Relaxed structures: Fm-3m SrS(100) on Fm-3m NiO(100)

2 cells of SrS(100) on 2 of NiO(100), with [010] along [01-1]; the film is strained by −2.5% and −2.7% in the plane and +1.0% along its normal. The learned potential PET-MAD placed the film on the substrate, for up to three pairs of terminations. DFT then relaxed up to 6 Å on each side of the interface, with the rest of the substrate held and the rest of the film rigid, and the same atoms of each slab alone.

The interface (36 Ni, 36 O, 12 S and 12 Sr atoms), relaxed in r2SCAN+rVV10:
96
Lattice="0 5.8625 0 -5.8727 0 0 0 0 50.4" pbc="T T F"
O -4.407 1.442 7.688
O -1.47 1.442 7.688
Ni -2.939 2.907 7.703
Ni -0.003 2.907 7.703
O -4.407 4.373 7.688
O -1.471 4.373 7.688
Ni -2.939 5.839 7.7
Ni -0.003 5.839 7.7
Ni -4.407 1.441 9.799
Ni -1.471 1.441 9.799
O -2.939 2.906 9.82
O -0.003 2.906 9.82
Ni -4.407 4.372 9.799
Ni -1.471 4.372 9.799
O -2.938 5.838 9.817
O -0.002 5.838 9.817
O -4.405 1.441 11.92
O -1.469 1.441 11.92
Ni -2.937 2.906 11.902
Ni -0.001 2.906 11.902
O -4.406 4.372 11.92
O -1.469 4.372 11.92
Ni -2.938 5.838 11.901
Ni -0.001 5.838 11.901
Ni -4.404 1.44 14.011
Ni -1.468 1.44 14.011
O -2.936 2.906 14.011
O 0 2.906 14.011
Ni -4.404 4.371 14.011
Ni -1.468 4.371 14.011
O -2.936 5.837 14.011
O 0 5.837 14.011
O -4.404 1.445 16.086
O -1.468 1.445 16.086
Ni -2.936 2.911 16.086
Ni 0 2.911 16.086
O -4.404 4.376 16.086
O -1.468 4.376 16.086
Ni -2.936 5.842 16.086
Ni 0 5.842 16.086
Ni -4.404 1.45 18.16
Ni -1.468 1.45 18.16
O -2.936 2.916 18.16
O 0 2.916 18.16
Ni -4.404 4.382 18.16
Ni -1.468 4.382 18.16
O -2.936 5.847 18.16
O 0 5.847 18.16
O -4.404 1.452 20.245
O -1.468 1.452 20.245
Ni -2.936 2.919 20.23
O -4.404 4.384 20.245
O -1.468 4.384 20.245
Ni 0 5.85 20.23
Ni 0 2.918 20.263
Ni -2.936 5.849 20.263
Ni -4.403 1.459 22.342
Ni -1.468 1.459 22.342
O -2.935 2.917 22.284
Ni -4.404 4.39 22.342
Ni -1.467 4.391 22.342
O -5.872 5.848 22.284
O 0 2.924 22.354
O -2.936 5.855 22.354
Ni -5.87 0.017 24.255
Ni -2.934 2.948 24.255
O -4.4 1.464 24.408
O -1.469 1.463 24.408
O -4.406 4.395 24.408
O -1.464 4.396 24.408
Ni -5.872 2.925 24.611
Ni -2.936 5.856 24.611
Sr -2.947 2.864 27.221
S -0.009 2.872 27.227
S -2.946 5.803 27.227
Sr -0.011 5.795 27.221
S -2.947 2.869 30.243
Sr -0.01 2.869 30.242
Sr -2.947 5.8 30.242
S -0.01 5.8 30.243
Sr -2.947 2.868 33.278
S -0.011 2.868 33.278
S -2.947 5.8 33.278
Sr -0.011 5.8 33.278
S -2.947 2.868 36.321
Sr -0.011 2.868 36.321
Sr -2.947 5.8 36.321
S -0.011 5.8 36.321
S -0.006 2.873 39.348
S -2.942 5.804 39.348
Sr -2.943 2.871 39.366
Sr -0.006 5.802 39.366
Sr -0.006 2.87 42.336
Sr -2.942 5.801 42.336
S -2.942 2.871 42.38
S -0.006 5.803 42.38

The strained slab of Fm-3m SrS(100) alone (12 S and 12 Sr atoms), relaxed in r2SCAN+rVV10:
24
Lattice="0 5.8625 0 -5.8727 0 0 0 0 28.8" pbc="T T F"
S -0.014 2.862 6.82
S -2.951 5.793 6.82
Sr -2.951 2.861 6.864
Sr -0.014 5.792 6.864
Sr -0.017 2.862 9.833
Sr -2.953 5.793 9.833
S -2.954 2.863 9.851
S -0.017 5.794 9.851
Sr -2.955 2.861 12.878
S -0.018 2.861 12.878
S -2.955 5.792 12.878
Sr -0.018 5.792 12.878
S -2.955 2.861 15.921
Sr -0.018 2.861 15.921
Sr -2.955 5.792 15.921
S -0.018 5.792 15.921
S -0.014 2.865 18.948
S -2.95 5.796 18.948
Sr -2.95 2.863 18.966
Sr -0.014 5.794 18.966
Sr -0.014 2.862 21.936
Sr -2.95 5.794 21.936
S -2.95 2.864 21.98
S -0.013 5.795 21.98
